Relaxed structures: Fm-3m Pt(111) on Pm-3m Po(100)

5 cells of Pt(111) on 3 of Po(100), with [1-21] along [011]; the film is strained by +1.1% and −2.7% in the plane and +1.3% along its normal. The learned potential PET-MAD placed the film on the substrate, for up to three pairs of terminations. DFT then relaxed up to 6 Å on each side of the interface, with the rest of the substrate held and the rest of the film rigid, and the same atoms of each slab alone.

The strained slab of Fm-3m Pt(111) alone (Pt30), relaxed in r2SCAN+rVV10:
30
Lattice="3.3151 3.3151 0 -6.6302 3.3151 0 0 0 25.6" pbc="T T F"
Pt -0.333 1.589 7.123
Pt -4.974 2.915 7.123
Pt -2.322 3.578 7.123
Pt 0.33 4.241 7.123
Pt -4.311 5.567 7.123
Pt -1.846 2.042 9.415
Pt 0.806 2.706 9.415
Pt -6.487 3.369 9.415
Pt -3.835 4.032 9.415
Pt -1.183 4.695 9.415
Pt -3.355 2.513 11.675
Pt -0.703 3.176 11.675
Pt 1.949 3.839 11.675
Pt -5.344 4.502 11.675
Pt -2.692 5.165 11.675
Pt -0.229 1.652 13.936
Pt -4.87 2.978 13.936
Pt -2.218 3.642 13.936
Pt 0.434 4.305 13.936
Pt -4.207 5.631 13.936
Pt -1.769 2.1 16.213
Pt 0.883 2.763 16.213
Pt -6.41 3.426 16.213
Pt -3.758 4.089 16.213
Pt -1.106 4.752 16.213
Pt -3.311 2.549 18.53
Pt -0.659 3.212 18.53
Pt 1.993 3.875 18.53
Pt -5.3 4.538 18.53
Pt -2.648 5.201 18.53
